Relaxed structures: P63/mmc Sc2O2S(0001) on Fd-3m C(100)

3 cells of Sc2O2S(0001) on 5 of C(100), with [11-20] along [001]; the film is strained by +0.9% and −2.9% in the plane and +0.9% along its normal. The learned potential PET-MAD placed the film on the substrate, for up to three pairs of terminations. DFT then relaxed up to 6 Å on each side of the interface, with the rest of the substrate held and the rest of the film rigid, and the same atoms of each slab alone.

The interface (80 C, 10 H, 18 O, 9 S and 18 Sc atoms), relaxed in r2SCAN+rVV10:
135
Lattice="2.5165 2.5165 0 -7.5494 5.0329 0 0 0 46.08" pbc="T T F"
H -0.246 1.26 6.509
H -5.279 3.776 6.509
H -2.762 3.776 6.509
H -0.246 3.776 6.509
H -5.279 6.292 6.509
H -1.362 1.256 7.274
H 1.154 1.255 7.274
H -3.878 3.772 7.274
H -1.362 3.772 7.274
H -3.878 6.288 7.274
C 0.149 1.259 7.526
C -4.884 3.775 7.526
C -2.368 3.776 7.526
C 0.149 3.776 7.526
C -4.884 6.292 7.526
C -2.522 2.517 8.361
C -0.005 2.517 8.361
C 2.511 2.517 8.361
C -5.038 5.034 8.361
C -2.522 5.034 8.361
C -1.26 2.517 9.261
C 1.256 2.517 9.261
C -6.293 5.033 9.261
C -3.776 5.033 9.261
C -1.26 5.033 9.261
C -1.258 1.258 10.144
C 1.259 1.258 10.144
C -3.774 3.775 10.144
C -1.258 3.775 10.144
C -3.774 6.291 10.144
C 0 1.258 11.032
C -5.033 3.774 11.032
C -2.516 3.774 11.032
C 0 3.774 11.032
C -5.033 6.291 11.032
C 0 0 11.918
C -2.517 2.517 11.918
C 0 2.517 11.918
C -5.033 5.033 11.918
C -2.516 5.033 11.918
C -3.775 2.516 12.807
C -1.258 2.517 12.807
C 1.258 2.516 12.807
C -6.291 5.033 12.807
C -3.775 5.033 12.807
C -1.258 1.258 13.697
C 1.258 1.258 13.697
C -3.775 3.775 13.697
C -1.258 3.775 13.697
C -3.775 6.291 13.697
C 0 1.258 14.587
C -5.033 3.775 14.587
C -2.516 3.775 14.587
C 0 3.775 14.587
C -5.033 6.291 14.587
C 0 0 15.476
C -2.517 2.517 15.476
C 0 2.517 15.476
C -5.033 5.033 15.476
C -2.516 5.033 15.476
C -3.775 2.516 16.366
C -1.258 2.517 16.366
C 1.258 2.516 16.366
C -6.291 5.033 16.366
C -3.775 5.033 16.366
C -1.26 3.772 17.25
C -1.264 1.254 17.26
C 1.258 1.26 17.258
C -3.783 3.772 17.251
C -3.771 6.3 17.264
C 0 1.24 18.145
C -2.522 3.766 18.119
C -5.03 6.317 18.149
C -5.029 3.778 18.156
C -0.013 3.766 18.151
C -0.016 2.463 19.015
C -2.53 2.563 19.034
C -2.521 4.959 19.031
C -5.021 5.095 19.018
C 0.004 0.014 19.087
C -1.27 2.495 19.919
C -3.776 5.037 19.92
C 1.203 2.521 19.957
C -1.273 5.023 19.963
C -6.23 5.058 19.975
C -0.835 3.734 20.742
C -4.276 3.778 20.732
C -3.342 6.28 20.726
C -1.673 1.273 20.789
C 1.191 1.299 20.814
O -5.546 6.548 22.028
O -1.303 3.55 22.081
O -4.021 3.851 22.17
Sc 0.058 1.338 22.621
Sc -3.743 5.82 22.819
Sc -2.769 2.476 22.983
S 0.85 3.389 24.581
S -5.878 5.122 24.6
S -2.419 4.368 24.691
Sc 0.309 1.465 26.414
Sc -3.876 5.693 26.428
Sc -3.031 2.334 26.452
O -1.084 2.894 26.956
O -4.449 3.753 26.968
O -5.309 7.092 26.955
O 0.339 1.466 28.595
O -3.017 2.304 28.595
O -3.855 5.66 28.595
Sc -1.076 2.882 29.13
Sc -4.431 3.72 29.13
Sc -5.27 7.076 29.13
S 0.888 3.433 30.932
S -2.468 4.272 30.932
S -5.823 5.111 30.932
Sc -1.076 2.88 32.735
Sc -4.432 3.719 32.735
Sc -5.271 7.074 32.735
O 0.338 1.465 33.27
O -3.017 2.304 33.27
O -3.856 5.66 33.27
O -1.097 2.902 34.906
O -4.452 3.741 34.906
O -5.291 7.097 34.906
Sc 0.317 1.486 35.431
Sc -3.038 2.325 35.431
Sc -3.877 5.68 35.431
S 0.87 3.446 37.231
S -2.485 4.285 37.231
S -5.84 5.124 37.231
Sc 0.312 1.489 39.023
Sc -3.043 2.328 39.023
Sc -3.882 5.683 39.023
O -1.092 2.895 39.613
O -4.448 3.734 39.613
O -5.287 7.09 39.613

The strained slab of P63/mmc Sc2O2S(0001) alone (18 O, 9 S and 18 Sc atoms), relaxed in r2SCAN+rVV10:
45
Lattice="2.5165 2.5165 0 -7.5494 5.0329 0 0 0 30.72" pbc="T T F"
O -1.096 2.845 6.68
O -4.45 3.685 6.68
O -5.29 7.04 6.68
Sc 0.308 1.442 7.271
Sc -3.045 2.282 7.27
Sc -3.886 5.635 7.27
S 0.867 3.396 9.062
S -2.488 4.235 9.061
S -5.844 5.074 9.062
Sc 0.314 1.435 10.86
Sc -3.042 2.273 10.86
Sc -3.88 5.629 10.86
O -1.101 2.85 11.387
O -4.456 3.689 11.387
O -5.295 7.045 11.387
O 0.335 1.414 13.022
O -3.02 2.253 13.022
O -3.859 5.608 13.022
Sc -1.079 2.83 13.557
Sc -4.435 3.669 13.557
Sc -5.273 7.024 13.557
S 0.884 3.382 15.359
S -2.471 4.221 15.359
S -5.826 5.059 15.359
Sc -1.08 2.829 17.162
Sc -4.435 3.667 17.162
Sc -5.274 7.023 17.162
O 0.335 1.414 17.697
O -3.02 2.253 17.697
O -3.859 5.608 17.697
O -1.1 2.851 19.333
O -4.456 3.69 19.333
O -5.294 7.045 19.333
Sc 0.314 1.435 19.858
Sc -3.041 2.273 19.858
Sc -3.88 5.629 19.858
S 0.867 3.395 21.658
S -2.488 4.234 21.658
S -5.843 5.073 21.658
Sc 0.309 1.437 23.45
Sc -3.046 2.276 23.45
Sc -3.885 5.632 23.45
O -1.096 2.844 24.04
O -4.451 3.683 24.04
O -5.29 7.038 24.04
